Relaxed structures: Mg3Sr on amorphous HfSiO4

The learned potential PET-MAD made the oxide and the electrode by melting and quenching. DFT then relaxed the atoms toward forces of 0.1 eV/Å.

A periodic stack of oxide and electrode (Hf19Mg29O76Si19Sr10), relaxed in r2SCAN:
153
Lattice="10.5 0 0 0 10.5 0 0 0 26.6497" pbc="T T T"
O 7.191 7.416 0.229
O 6.518 2.416 0.268
O 0.774 0.892 0.37
Si 9.836 1.678 0.417
O 1.855 9.025 0.585
O 0.364 6.59 1.006
O 5.706 9.517 1.029
O 5.973 5.099 1.116
O 3.887 6.729 1.06
Hf 10.229 8.465 1.077
O 3.597 1.079 1.394
Si 6.925 8.525 1.366
Hf 5.68 1 1.589
O 8.367 9.307 1.575
O 3.534 4.088 1.718
O 8.947 4.808 1.711
Si 4.451 5.414 1.769
O 9.142 1.913 1.875
Hf 7.253 3.737 1.909
Hf 2.041 10.447 2.031
Si 10.093 5.805 2.182
O 0.143 9.891 2.539
O 5.714 2.878 2.849
O 9.356 7.184 2.822
O 6.778 7.812 2.862
Hf 3.719 2.521 2.961
O 6.961 0.595 3.137
Hf 8.905 0.299 3.246
O 2.842 9.068 3.231
O 0.629 5.323 3.322
O 4.628 5.701 3.381
O 2.036 1.25 3.721
Si 8.124 7.755 3.758
O 7.451 4.274 4.007
O 8.636 9.106 4.457
Si 2.833 8.582 4.756
O 9.17 1.382 4.934
Si 4.407 6.058 4.922
O 4.035 1.941 5.02
O 7.96 6.737 5.014
Hf 1.182 5.646 5.148
O 4.138 7.653 5.129
Si 2.674 1.075 5.232
Sr 6.524 1.988 5.151
Si 7.29 5.272 5.24
O 1.502 7.691 5.155
O 3.098 5.285 5.563
O 0.105 3.888 5.668
O 5.736 5.516 5.712
O 2.936 9.983 5.658
O 1.71 1.59 6.431
O 8.09 4.645 6.525
Hf 10.161 1.786 6.559
Sr 9.712 8.487 6.705
O 10.385 6.067 6.783
Si 9.693 4.589 6.851
O 9.922 3.484 8.01
Sr 2.57 0.088 8.422
Mg 7.901 0.757 8.691
Sr 3.201 4.865 8.716
Mg 5.253 2.108 10.008
Mg 10.141 3.031 9.961
Mg 1.121 7.84 10.289
Mg 9.887 10.364 10.974
Mg 6.369 9.894 11.052
Mg 4.006 7.377 11.268
Mg 2.368 2.426 11.541
Mg 1.307 5.295 11.947
Mg 2.821 10.03 12.107
Sr 8.13 6.625 12.206
Mg 7.974 2.311 12.293
Mg 4.508 4.53 12.257
Mg 4.974 1.387 13.108
Mg 0.652 8.543 13.439
Mg 0.431 1.205 13.662
Mg 8.139 10.119 13.75
Mg 5.205 8.721 13.912
Mg 2.729 6.519 14.456
Mg 2.82 3.184 14.602
Mg 10.413 4.225 14.57
Mg 2.849 10.484 15.094
Mg 5.87 0.52 15.833
Mg 8.375 2.131 15.761
Mg 10.301 9.913 16.079
Mg 0.037 6.883 16.203
Sr 5.738 5.372 16.327
Mg 7.613 8.434 16.445
Mg 0.859 2.124 16.96
Mg 2.278 4.905 17.404
Sr 4.323 2.054 18.606
O 6.247 5.84 18.776
Sr 8.578 4.797 18.949
Si 6.706 7.568 18.906
Sr 8.5 0.635 19.131
Sr 1.861 8.582 19.077
O 7.044 9.308 19.467
Mg 1.202 2.808 19.895
O 5.219 7.746 19.871
O 3.827 10.343 19.903
O 8.043 7.042 20.003
Hf 4.575 5.721 20.064
O 5.349 3.745 20.237
O 2.5 6.433 20.254
O 9.949 9.076 20.271
O 6.005 1.225 20.524
O 7.973 2.911 20.593
Si 9.274 7.702 20.801
Hf 5.645 9.652 20.762
O 10.405 6.52 20.898
Si 6.341 2.75 21.017
O 1.661 10.041 21.124
Si 2.99 0.416 21.181
O 2.668 2.001 21.186
O 1.179 4.256 21.31
Si 1.394 5.884 21.308
O 0.039 1.698 21.636
O 4.529 5.744 22.026
Hf 10.392 10.095 22.104
O 8.915 8.25 22.347
Hf 8.682 2.233 22.439
O 6.312 8.802 22.406
O 4.002 0.025 22.451
O 6.543 2.899 22.624
O 1.782 6.314 22.824
Hf 1.464 2.828 22.877
Si 7.536 8.327 23.313
O 0.887 8.89 23.435
O 10.055 3.332 23.699
O 2.827 3.831 23.721
Hf 3.777 5.549 23.821
O 2.161 1.104 23.914
Si 3.695 0.486 24.028
O 7.438 6.873 23.965
O 10.066 0.387 24.092
O 7.818 1.585 24.23
Hf 0.803 7.135 24.517
O 7.798 9.436 24.476
O 4.824 1.454 24.587
Si 8.609 0.278 24.798
O 5.29 4.546 24.837
Hf 6.245 2.793 24.887
O 4.889 7.082 24.982
Si 9.503 4.125 25.089
O 10.129 5.575 25.079
O 3.407 9.756 25.054
O 7.856 4.284 25.17
Hf 1.256 9.93 25.245
O 2.466 6.3 25.28
Hf 6.568 6.099 25.543
O 10.199 8.593 25.76
Hf 3.363 7.86 26.148
O 9.938 3.076 26.257
O 8.807 0.612 26.35

A periodic stack of oxide and electrode (Hf19Mg29O76Si19Sr10), relaxed in r2SCAN:
153
Lattice="10.5 0 0 0 10.5 0 0 0 26.0921" pbc="T T T"
O 2.462 9.995 0.208
O 3.824 4.854 0.324
O 1.79 7.062 0.336
O 5.163 0.325 0.375
O 8.824 0.46 0.353
O 1.345 3.92 0.352
O 3.472 2.232 0.754
O 7.465 8.156 0.83
Si 2.83 3.741 0.922
Hf 5.713 8.916 0.9
Hf 1.184 8.843 1.124
O 9.771 2.569 1.577
Hf 8.586 6.772 1.574
Si 9.555 0.977 1.701
O 9.546 4.936 1.934
O 0.443 0.196 2.03
Hf 5.059 1.613 2.1
O 6.024 3.324 2.058
O 4.724 8.004 2.336
O 7.046 5.811 2.478
O 9.967 8.052 2.478
O 6.376 10.413 2.494
O 2.894 3.897 2.554
O 2.411 9.062 3.039
O 8.681 0.916 3.109
Si 6.552 4.421 3.124
O 3.466 1.078 3.279
Hf 9.743 3.639 3.386
Si 3.826 8.393 3.586
Si 7.44 0.008 3.707
Hf 1.628 0.308 3.869
O 1.032 2.356 3.867
Si 1.999 3.726 3.856
O 7.838 3.76 3.938
O 0.853 4.862 3.97
Si 9.648 8.464 4.056
O 8.078 9.032 4.103
O 5.43 4.66 4.309
O 3.377 7.077 4.445
O 4.671 9.379 4.572
O 0.154 9.59 4.588
O 9.589 7.046 4.827
Hf 4.644 0.901 5.022
O 6.828 0.558 5.118
O 2.976 3.646 5.139
Si 4.49 4.182 5.529
O 2.592 0.304 5.717
O 9.865 3.781 5.769
Hf 10.352 5.709 6.03
Si 3.213 6.79 6.023
O 5.084 2.835 6.248
Sr 7.627 2.844 6.264
O 4.224 5.548 6.402
Sr 6.428 8.787 6.443
O 1.704 6.38 6.451
O 3.568 8.163 6.861
O 4.721 0.027 7.088
Si 3.148 9.902 7.175
Sr 0.814 2.266 7.352
Mg 8.688 6.699 8.475
Sr 4.848 1.835 8.767
Sr 1.668 7.58 8.776
Mg 9.13 9.896 9.166
Mg 8.158 2.13 10.001
Mg 2.769 4.249 10.286
Mg 10.291 4.836 10.469
Mg 0.615 1.85 10.861
Sr 6.611 5.225 10.996
Mg 9.577 7.724 11.355
Sr 5.61 9.192 11.404
Mg 1.555 9.653 11.676
Mg 3.341 1.672 12.188
Mg 9.014 0.052 12.292
Mg 2.151 6.696 12.283
Mg 6.282 2.085 12.688
Mg 9.072 3.031 12.862
Mg 1.367 3.835 13.097
Mg 4.213 4.423 13.329
Mg 9.865 5.839 13.648
Mg 0.781 1.109 14.121
Mg 7.886 8.187 14.092
Mg 3.396 9.907 14.345
Mg 0.52 8.539 14.387
Mg 4.883 7.087 14.457
Mg 7.061 4.603 14.721
Mg 8.089 1.167 15.581
Mg 2.175 5.697 15.644
Mg 10.223 3.583 15.875
Sr 4.224 2.341 16.212
Mg 5.786 9.299 16.39
Mg 2.925 8.412 16.904
Mg 5.158 5.881 17.274
Sr 9.414 7.031 17.426
Mg 7.544 3.679 17.596
O 0.067 8.521 18.936
O 0.25 0.762 19.024
O 10.407 3.383 19.563
O 7.875 4.157 19.626
Sr 6.31 0.17 19.711
O 9.84 5.994 19.663
Si 10.151 9.905 19.689
O 4.967 2.415 19.903
Si 0.618 2.006 20.024
O 2.247 2.208 19.971
O 8.568 9.998 20.069
Si 9.384 4.515 20.153
Hf 5.892 4.176 20.368
Si 3.641 1.923 20.735
Hf 0.347 7.457 20.786
O 4.509 5.454 20.873
O 3.831 0.313 20.971
O 2.469 8.047 21.225
O 0.271 9.547 21.18
O 0.055 1.532 21.456
O 1.29 5.718 21.737
O 9.488 4.506 21.789
Hf 8.752 9.145 22.046
O 3.747 2.773 22.096
O 6.668 3.913 22.145
Hf 3.231 6.345 22.059
O 6.89 10.393 22.102
O 7.36 7.644 22.159
Hf 3.325 9.486 22.367
Si 0.385 4.652 22.615
O 1.225 3.318 22.678
O 4.699 7.887 22.667
O 10.1 7.702 22.829
Hf 0.721 1.467 23.307
Si 6.233 7.616 23.298
O 2.093 10.466 23.505
Si 3.555 3.315 23.616
O 3.382 4.951 23.628
Si 6.367 10.448 23.618
O 9.523 0.033 23.654
O 4.734 0.111 23.702
O 2.289 7.289 23.843
Hf 6.54 4.24 24.062
O 0.135 5.133 24.143
O 6.108 6.195 24.079
O 6.628 8.938 24.255
O 2.532 2.299 24.392
O 4.972 3.054 24.39
O 7.251 1.041 24.469
Hf 0.315 7.233 24.627
O 9.915 2.175 24.791
Si 8.839 0.907 24.868
O 8.015 3.932 25.262
Hf 3.53 0.756 25.351
Hf 3.39 6.492 25.4
O 4.597 7.932 25.697
O 10.448 8.812 25.732
O 9.46 6.261 25.943
Hf 9.875 4.182 26.032

A periodic stack of oxide and electrode (Hf19Mg29O76Si19Sr10), relaxed in r2SCAN:
153
Lattice="10.5 0 0 0 10.5 0 0 0 26.1567" pbc="T T T"
O 5.607 2.081 0.03
O 5.261 9.337 0.019
Hf 7.573 1.729 0.358
O 2.934 5.313 0.408
Hf 0.635 2.008 0.557
Hf 9.721 6.568 0.655
O 7.689 10.098 0.807
O 0.739 7.891 0.902
Si 1.747 9.119 0.86
O 4.982 7.104 1.383
Si 4.723 8.702 1.431
O 9.399 1.875 1.504
O 8.208 7.423 1.485
O 0.964 10.438 1.604
O 3.143 8.909 1.674
O 1.837 2.561 2.037
O 7.185 3.025 1.979
Hf 3.889 5.682 2.036
O 10.291 5.292 2.077
O 4.382 3.555 2.171
O 5.663 9.304 2.592
Si 3.2 2.471 2.845
Si 5.911 3.505 2.83
Hf 7.75 8.885 2.761
O 3.986 1.11 3.026
O 6.005 5.13 3.128
O 9.647 9.21 3.146
Si 0.356 10.246 3.198
O 7.443 0.523 3.287
O 2.757 6.385 3.459
Hf 8.557 2.068 3.561
Si 10.116 5.215 3.662
O 10.305 1.087 3.939
O 8.533 4.866 3.958
O 1.6 9.661 4.014
Hf 5.49 0.295 4.2
O 5.99 2.615 4.154
O 2.939 3.277 4.231
O 7.322 7.236 4.225
Si 7.118 5.648 4.312
O 0.366 3.929 4.359
O 0.257 6.524 4.404
Si 1.844 6.61 4.79
O 4.169 9.411 4.805
Si 1.758 3.772 5.224
Si 2.64 9.443 5.249
O 8.236 2.257 5.513
O 6.527 5.03 5.674
O 2.175 5.289 5.732
O 2.266 7.875 5.696
Mg 7.305 8.442 5.862
O 5.272 1.052 6.108
O 2.374 0.098 6.349
Hf 6.435 2.978 6.32
O 1.644 2.74 6.432
Sr 10.217 1.169 6.669
O 4.47 3.451 6.655
Hf 3.457 1.764 7.049
Sr 4.41 5.778 7.195
Mg 6.046 10.472 7.715
Mg 8.224 3.66 8.914
Mg 7.804 8.058 8.889
Mg 5.52 2.39 9.416
Mg 8.112 0.629 9.961
Mg 2.975 0.773 10.02
Mg 2.711 3.901 9.976
Mg 5.018 8.849 10.131
Mg 0.258 2.131 10.366
Mg 0.231 9.398 10.62
Mg 9.468 5.996 10.846
Mg 2.326 6.852 10.84
Sr 5.834 5.383 11.042
Mg 8.318 3.056 11.989
Mg 5.78 1.096 12.192
Mg 0.836 4.41 12.671
Sr 7.43 8.608 12.705
Mg 3.164 2.484 12.84
Mg 3.271 9.491 12.861
Mg 0.424 7.607 13.335
Sr 10.489 0.814 13.952
Mg 8.756 5.491 14.008
Mg 6.113 3.401 14.131
Sr 3.656 5.994 14.1
Mg 6.954 0.668 15.34
Mg 3.674 0.885 15.488
Mg 8.594 8.401 15.932
Mg 6.491 5.869 16
Mg 5.255 8.684 15.995
Mg 8.404 3.262 16.215
Sr 1.52 4.001 16.873
Mg 5.391 3.065 17.077
Sr 1.584 8.318 17.075
Mg 8.89 5.805 17.671
O 1.443 6.047 18.244
Sr 8.022 1.324 19.071
Sr 5.207 5.892 19.215
O 0.433 8.086 19.472
Si 0.679 6.432 19.59
O 9.655 5.809 19.688
O 5.827 9.43 19.948
O 8.519 9.318 20.025
O 2.956 10.183 20.115
O 0.343 10.482 20.426
Si 10.09 9.032 20.519
O 8.969 3.083 20.613
Si 7.14 8.653 20.644
Si 4.284 9.328 20.606
O 1.861 2.186 20.69
O 7.124 7.051 20.69
O 4.015 7.723 20.702
O 6.52 4.521 20.787
Si 1.801 0.593 20.886
O 1.491 6.139 20.993
Hf 8.401 5.058 21.159
O 3.712 4.687 21.401
Hf 1.752 4.013 21.635
O 7.723 1.045 21.752
O 10.023 8.291 21.932
O 5.339 2.02 22.026
Si 8.66 2.321 22.017
O 4.437 9.969 22.082
Hf 5.371 3.913 22.29
O 6.958 9.027 22.251
O 10.371 4.768 22.438
Hf 3.585 6.692 22.444
O 1.79 0.348 22.59
O 10.015 1.752 22.682
Hf 6.092 0.437 22.839
O 7.931 3.565 22.85
O 8.394 6.15 22.957
Hf 0.37 6.755 22.954
O 2.093 8.018 22.978
O 5.414 5.832 23.081
O 1.755 2.854 23.348
Hf 6.777 7.27 23.349
O 2.225 5.454 23.409
Si 0.88 1.48 23.478
O 4.586 8.027 23.701
Hf 3.215 9.496 23.855
O 4.364 0.75 24.248
O 4.393 3.495 24.256
Hf 9.292 4.406 24.449
O 6.998 0.293 24.683
O 10.389 6.397 24.817
O 0.593 1.002 24.961
Hf 2.441 4.201 25.027
O 7.318 8.172 24.99
Si 4.363 2.101 25.18
O 8.531 2.759 25.241
O 2.244 9.487 25.53
O 0.515 3.78 25.599
Si 6.828 9.518 25.712
O 2.887 2.335 25.844

A periodic stack of oxide and electrode (Hf19Mg29O76Si19Sr10), relaxed in r2SCAN:
153
Lattice="10.5 0 0 0 10.5 0 0 0 26.2321" pbc="T T T"
Si 10.259 2.106 0.102
Hf 4.328 2.407 0.061
O 3.149 0.364 0.193
O 6.168 2.86 0.372
O 9.463 7.077 0.399
O 10.086 0.505 0.503
Si 7.647 3.254 0.871
O 7.847 4.839 0.932
O 1.609 5.399 1.098
O 6.686 7.935 1.056
O 0.611 2.753 1.271
Hf 0.672 7.135 1.352
O 1.318 9.387 1.597
Si 2.862 10.067 1.608
O 3.576 2.72 1.821
O 4.021 6.066 1.801
O 3.934 8.897 1.786
O 9.285 9.124 1.809
Hf 8.095 6.473 1.968
Si 10.392 10.267 1.968
Hf 2.015 3.748 2.211
O 7.897 2.382 2.253
O 6.337 0.143 2.368
O 2.854 0.48 2.941
O 9.941 6.49 2.872
Hf 5.563 8.87 2.916
Si 6.946 1.417 3.159
O 0.024 0.65 3.273
Si 3.477 6.329 3.302
O 1.963 7.064 3.279
O 7.39 5.292 3.424
O 7.348 7.958 3.585
O 1.093 3.174 3.887
O 3.073 4.839 3.898
O 5.927 2.269 4.024
O 4.538 7.28 4.071
O 8.037 0.792 4.269
Si 3.402 0.414 4.476
O 4.755 9.977 4.474
Hf 10.073 2.115 4.684
Hf 0.521 6.723 4.732
O 9.747 8.469 4.778
O 8.954 3.733 4.946
Si 7.798 4.892 4.907
Si 8.222 7.947 4.939
O 3.566 1.895 5.125
O 2.366 10.079 5.433
O 8.4 6.402 5.513
Hf 2.258 3.676 5.584
Si 7.893 0.223 5.808
O 6.576 4.397 5.83
Hf 5.455 2.774 5.908
O 7.534 9.088 5.948
O 1.21 5.356 5.997
Hf 0.654 9.366 6.137
O 9.471 0.466 6.213
O 0.795 2.42 6.254
Sr 4.118 8.342 6.313
O 6.785 1.113 6.562
O 3.919 3.88 6.688
Mg 1.029 6.59 7.637
Sr 10.359 1.713 8.394
Mg 6.303 1.306 8.589
Mg 4.536 3.99 8.608
Sr 8.118 8.047 8.851
Mg 1.389 9.095 9.091
Mg 3.343 6.764 9.465
Mg 7.413 3.853 10.031
Mg 4.777 9.443 10.133
Mg 0.423 6.338 10.737
Mg 2.453 3.958 10.841
Mg 2.39 0.893 11.169
Mg 7.356 0.389 11.593
Mg 5.046 2.269 11.574
Mg 10.175 9.898 11.606
Mg 2.286 8.321 12.107
Sr 10.136 2.911 12.281
Sr 4.76 5.936 12.4
Mg 4.586 9.955 13.103
Sr 8.311 7.371 13.321
Mg 7.172 3.811 13.434
Mg 3.107 2.789 13.702
Mg 1.386 5.662 13.699
Mg 1.457 0.107 13.867
Mg 8.838 0.417 14.236
Mg 5.889 1.547 14.673
Mg 3.313 7.942 15.159
Mg 0.742 2.478 15.631
Mg 6.18 9.195 15.986
Mg 9.526 5.003 16.053
Mg 3.409 0.446 16.215
Sr 5.782 5.254 16.501
Sr 10.468 8.569 16.531
Mg 8.264 2.298 16.597
Mg 2.067 5.371 16.802
Sr 0.932 1.871 18.963
O 10.279 8.2 19.051
Sr 3.793 8.648 19.059
Mg 3.311 4.641 19.553
O 8.11 9.714 19.587
O 6.576 1.401 19.689
O 4.517 3.136 19.998
Si 9.589 9.357 20.048
O 0.084 0.051 20.288
Si 0.519 7.455 20.365
Si 7.012 0.05 20.456
O 2.672 0.649 20.504
O 1.902 3.419 20.519
O 0.401 5.887 20.465
Si 5.942 2.633 20.561
O 5.712 9.515 20.558
O 1.881 8.241 20.7
O 7.058 3.752 20.861
O 9.838 8.275 21.372
Hf 3.315 2.162 21.594
O 3.155 5.366 21.574
O 4.588 7.547 21.81
O 7.579 0.334 21.931
Hf 1.152 4.731 21.927
Hf 1.643 10.076 21.88
O 5.356 1.983 21.983
Si 5.754 8.668 21.985
O 7.189 8.004 22.134
Si 4.199 6.125 22.53
O 10.272 3.476 22.674
Hf 7.257 4.396 22.722
O 0.494 0.882 22.767
O 5.493 5.274 22.893
O 2.172 3.047 23.072
O 8.657 5.691 23.09
O 5.355 9.727 23.137
O 0.842 6.521 23.188
Hf 8.794 7.593 23.217
Si 0.692 2.342 23.394
O 2.223 8.888 23.588
Hf 6.684 0.991 23.657
O 7.336 2.821 23.784
O 3.343 6.496 23.909
Si 1.892 7.355 24.073
O 9.837 8.76 24.468
Hf 3.812 10.065 24.489
O 4.844 1.258 24.627
O 7.405 7.819 24.861
O 0.6 2.206 24.98
O 7.597 0.053 25.122
O 4.802 8.584 25.413
O 3.485 4.014 25.607
O 5.46 6.124 25.715
O 1.883 7.307 25.705
Si 6.047 7.604 25.772
Hf 8.681 9.145 25.982
O 8.808 2.719 26.105
Hf 3.523 5.873 26.118

A periodic stack of oxide and electrode (Hf19Mg29O76Si19Sr10), relaxed in r2SCAN:
153
Lattice="10.5 0 0 0 10.5 0 0 0 27.1189" pbc="T T T"
Hf 3.286 6.581 0.058
O 5.324 2.787 0.204
O 1.204 9.755 0.274
O 4.314 8.383 0.38
O 9.981 2.85 0.522
O 6.714 5.07 0.502
Si 5.678 4.042 1.142
O 9.139 0.055 1.223
O 4.231 4.795 1.487
O 9.211 5.853 1.49
O 7.546 7.771 1.527
Si 1.507 9.703 1.846
Si 4.53 9.087 1.882
O 5.799 10.087 1.953
Hf 9.876 1.825 2.147
O 2.779 6.66 2.067
Hf 0.573 6.291 2.186
O 3.087 9.74 2.237
Hf 7.69 9.563 2.263
O 0.673 8.464 2.506
O 1.016 0.639 2.56
O 6.181 3.508 2.583
O 1.746 4.417 2.667
Si 3.142 5.186 2.667
O 8.063 1.693 3.005
O 4.864 7.942 2.971
Hf 8.265 6.468 3.254
Si 7.299 2.998 3.635
O 8.483 8.689 3.845
O 0.154 2.614 3.927
O 8.351 4.234 3.91
O 3.834 5.279 4.157
O 1.173 6.494 4.288
Hf 1.595 1.307 4.516
Hf 10.4 8.01 4.505
Hf 10.497 4.725 4.57
O 6.557 6.499 4.727
O 3.475 1.704 4.837
Hf 4.839 7.286 4.794
O 1.293 9.76 4.788
O 6.555 2.594 5.022
O 9.257 6.305 5.201
Si 3.242 4.94 5.728
O 4.843 9.028 5.734
O 1.784 4.261 5.757
Hf 4.956 2.11 6.093
O 4.306 3.913 6.394
Sr 7.53 5.032 6.421
O 3.583 6.411 6.352
O 1.034 0.971 6.496
Si 1.181 9.818 6.455
O 0.036 8.689 6.661
O 2.57 9.339 7.113
Si 4.204 9.516 7.14
O 4.504 0.606 7.391
Sr 0.623 3.076 7.827
O 4.684 8.576 8.349
Mg 3.522 6.893 8.405
Mg 10.117 7.828 8.47
Mg 7.583 2.243 9.127
Mg 5.634 4.507 9.367
Mg 8.607 5.253 9.845
Sr 6.59 8.27 9.782
Sr 4.247 1.204 9.951
Mg 9.613 10.496 10.04
Mg 1.048 5.749 10.54
Mg 1.808 8.708 10.58
Mg 9.807 2.836 11.327
Mg 3.964 5.802 11.553
Mg 9.717 8.241 12.235
Mg 1.313 0.761 12.251
Mg 6.594 3.877 12.277
Mg 1.958 3.779 12.819
Mg 3.768 9.269 12.849
Mg 9.562 5.287 13.152
Sr 7.564 0.522 13.391
Mg 1.823 6.853 13.406
Mg 4.237 1.752 13.628
Sr 6.513 7.131 13.645
Mg 10.235 2.49 14.347
Mg 4.229 4.68 14.825
Mg 1.419 9.804 14.952
Mg 7.613 4.112 15.375
Mg 1.033 4.903 15.67
Mg 4.858 9.719 15.661
Mg 2.368 2.211 15.901
Mg 2.928 7.336 16.218
Mg 5.385 2.143 16.691
Sr 9.374 7.685 16.755
Mg 5.925 6.727 17.021
Mg 9.785 1.404 17.21
Sr 3.571 4.506 18.569
Sr 2.563 10.287 18.566
O 9.048 7.533 19.227
Hf 7.21 6.33 19.816
O 0.554 9.504 19.797
Sr 7.123 2.154 20.026
O 8.263 4.599 20.197
Si 9.934 8.407 20.252
O 5.383 5.56 20.353
O 1.863 1.496 20.607
Hf 0.013 0.776 20.868
O 6.893 7.904 20.961
O 3.465 3.61 21.057
O 8.97 9.512 21.086
O 9.439 2.478 21.201
Si 9.26 4.1 21.393
O 2.388 6.294 21.431
O 0.019 7.45 21.394
O 0.201 4.834 21.46
Si 2.926 2.191 21.634
O 6.704 10.477 21.732
Hf 4.083 5.424 21.808
Si 7.527 9.095 21.808
O 4.178 1.182 21.865
Si 0.861 6.232 22.011
O 0.448 0.237 22.693
O 6.691 2.522 22.675
O 8.472 4.429 22.786
Hf 5.602 0.892 23.146
O 2.264 2.406 23.112
O 4.968 6.4 23.324
O 7.724 8.69 23.363
O 0.819 6.366 23.604
Si 7.461 3.542 23.704
O 3.74 4.35 23.795
Si 0.915 10.467 24.206
Si 2.55 3.337 24.408
O 2.536 10.357 24.402
O 6.377 4.49 24.454
Si 4.988 5.298 24.497
O 5.503 9.527 24.497
O 8.37 2.819 24.82
O 1.138 3.943 24.835
Si 7.038 8.861 24.84
O 0.305 9.03 24.758
O 5.317 1.752 24.88
O 0.15 0.968 25.281
Hf 0.558 7.013 25.458
O 6.915 7.476 25.639
O 2.604 7.736 25.637
Hf 3.752 9.445 25.646
O 7.913 9.938 25.674
O 3.14 2.736 25.781
Hf 9.964 3.469 25.765
O 9.443 5.403 25.819
O 4.481 5.588 25.967
Si 4.487 1.94 26.242
Hf 9.792 9.917 26.435
O 9.605 7.894 26.625
O 4.056 0.497 26.806
Hf 8.064 6.46 27.015
O 1.348 6.067 27.103

A periodic stack of oxide and electrode (Hf19Mg29O76Si19Sr10), relaxed in r2SCAN:
153
Lattice="10.5 0 0 0 10.5 0 0 0 26.0193" pbc="T T T"
O 5.146 3.956 0.008
O 6.975 5.723 0.008
Si 3.609 4.477 0.075
Si 2.706 10.309 0.108
Si 6.754 4.13 0.214
Si 6.23 7.164 0.175
O 2.953 8.71 0.231
Si 10.092 0.357 0.647
O 6.619 0.552 0.743
O 0.055 6.562 0.746
O 7.274 8.24 0.684
O 1.278 0.306 0.807
O 3.818 0.65 0.939
Si 3.392 7.298 0.98
O 4.995 7.226 1.256
O 9.429 9.622 1.384
O 9.895 1.703 1.528
O 7.482 3.717 1.58
O 3.127 4.083 1.57
Si 5.266 0.702 1.694
O 0.44 3.901 2.055
Hf 7.591 9.513 2.171
O 2.474 7.017 2.269
Hf 1.264 1.711 2.621
O 5.354 1.984 2.622
Hf 0.551 5.842 2.569
O 5.472 9.86 2.599
Hf 9.054 3.293 2.674
Si 3.218 4.128 3.174
O 8.029 0.68 3.364
O 1.388 0.082 3.536
O 2.813 2.594 3.622
O 9.357 5.109 3.622
O 7.184 8.322 3.736
O 4.683 4.284 3.833
O 2.133 5.12 3.828
O 10.483 2.253 4.088
O 0.579 7.205 4.241
O 4.825 6.94 4.302
Hf 4.762 2.136 4.536
O 7.993 3.043 4.491
Hf 5.008 9.015 4.483
Hf 2.833 7.102 4.554
O 3.939 0.355 4.832
Si 7.832 1.401 4.778
Si 7.426 7.735 5.241
O 7.271 6.105 5.335
Hf 2.167 9.943 5.257
O 6.379 1.177 5.422
O 8.915 8.211 5.625
Si 10.396 1.906 5.702
Hf 8.826 4.697 5.651
Hf 5.194 5.27 5.68
Si 10.382 7.534 5.692
O 8.986 1.068 5.889
O 3.529 8.64 6.011
O 4.771 3.318 6.145
O 6.253 8.42 6.116
O 1.072 0.991 6.3
O 3.415 5.931 6.256
O 10.255 3.381 6.364
O 10.144 6.082 6.422
O 0.853 8.615 6.397
Sr 1.603 4.704 7.528
Sr 6.154 2.275 7.802
Sr 4.592 7.861 8.013
Sr 0.445 10.084 8.398
Sr 7.727 5.482 9.388
Mg 4.229 4.549 9.932
Mg 2.144 7.078 10.603
Mg 2.292 2.105 10.739
Mg 6.976 9.243 10.717
Mg 9.791 8.018 10.932
Mg 3.716 9.638 11.14
Mg 5.427 1.56 11.168
Mg 0.359 4.703 11.191
Sr 8.968 1.779 11.509
Mg 5.003 6.924 11.697
Mg 6.069 4.083 12.556
Mg 7.796 6.64 12.742
Mg 1.031 10.137 12.653
Mg 3.053 5.05 12.934
Mg 0.276 6.813 13.532
Mg 8.797 9.352 13.482
Mg 3.676 0.787 13.699
Mg 1.291 2.844 13.74
Mg 5.9 9.008 13.815
Mg 3.044 8.045 13.897
Mg 8.936 4.194 14.185
Mg 6.744 1.52 14.286
Mg 5.381 5.999 14.776
Mg 9.716 1.298 15.052
Mg 4.198 3.231 15.415
Mg 8.326 7.019 15.689
Mg 0.372 9.038 15.72
Mg 7.85 9.902 16.445
Sr 1.601 5.636 16.768
Mg 5.095 8.175 16.824
Mg 5.106 0.654 16.922
Sr 1.622 1.364 17.797
Sr 7.886 2.779 17.757
O 8.94 4.581 19.002
O 9.998 2.024 19.403
O 9.032 7.445 19.447
O 2.009 2.738 19.78
Si 8.463 5.888 19.759
Sr 6.845 9.11 19.867
Hf 0.3 3.901 19.953
O 6.884 6.021 20.05
O 7.82 1.004 20.499
O 3.986 4.365 20.599
Si 9.329 1.614 20.832
O 6.238 3.053 20.858
Si 9.85 7.483 20.903
Si 2.873 3.321 21.023
O 9.501 5.859 21.14
O 0.895 7.792 21.095
Hf 5.735 4.969 21.314
O 5.483 0.472 21.537
Si 6.612 1.63 21.46
O 9.223 3.113 21.53
O 1.596 4.244 21.666
O 10.039 0.579 21.817
O 8.907 8.482 21.783
O 3.307 2.253 22.169
O 2.028 10.152 22.289
O 6.508 8.009 22.377
O 4.625 6.2 22.544
Hf 1.946 8.142 22.738
O 7.085 4.869 22.8
Hf 3.881 0.442 22.859
O 7.353 1.898 22.921
O 3.981 8.681 22.983
Si 7.937 8.404 23.112
Si 5.161 7.551 23.207
Hf 8.457 3.722 23.352
Hf 0.525 0.457 23.525
O 0.442 2.438 23.679
Hf 1.311 4.205 23.676
O 1.465 6.369 23.712
O 7.691 9.816 23.804
O 0.548 8.756 24.04
O 8.543 7.332 24.124
O 9.941 4.892 24.224
O 5.199 0.748 24.317
O 2.512 0.333 24.612
Hf 7.046 0.909 24.741
O 5.57 7.549 24.756
Hf 10.317 6.885 24.866
O 2.727 3.766 24.959
O 9.643 0.556 25.136
O 7.472 3.115 25.119
O 3.259 6.064 25.921
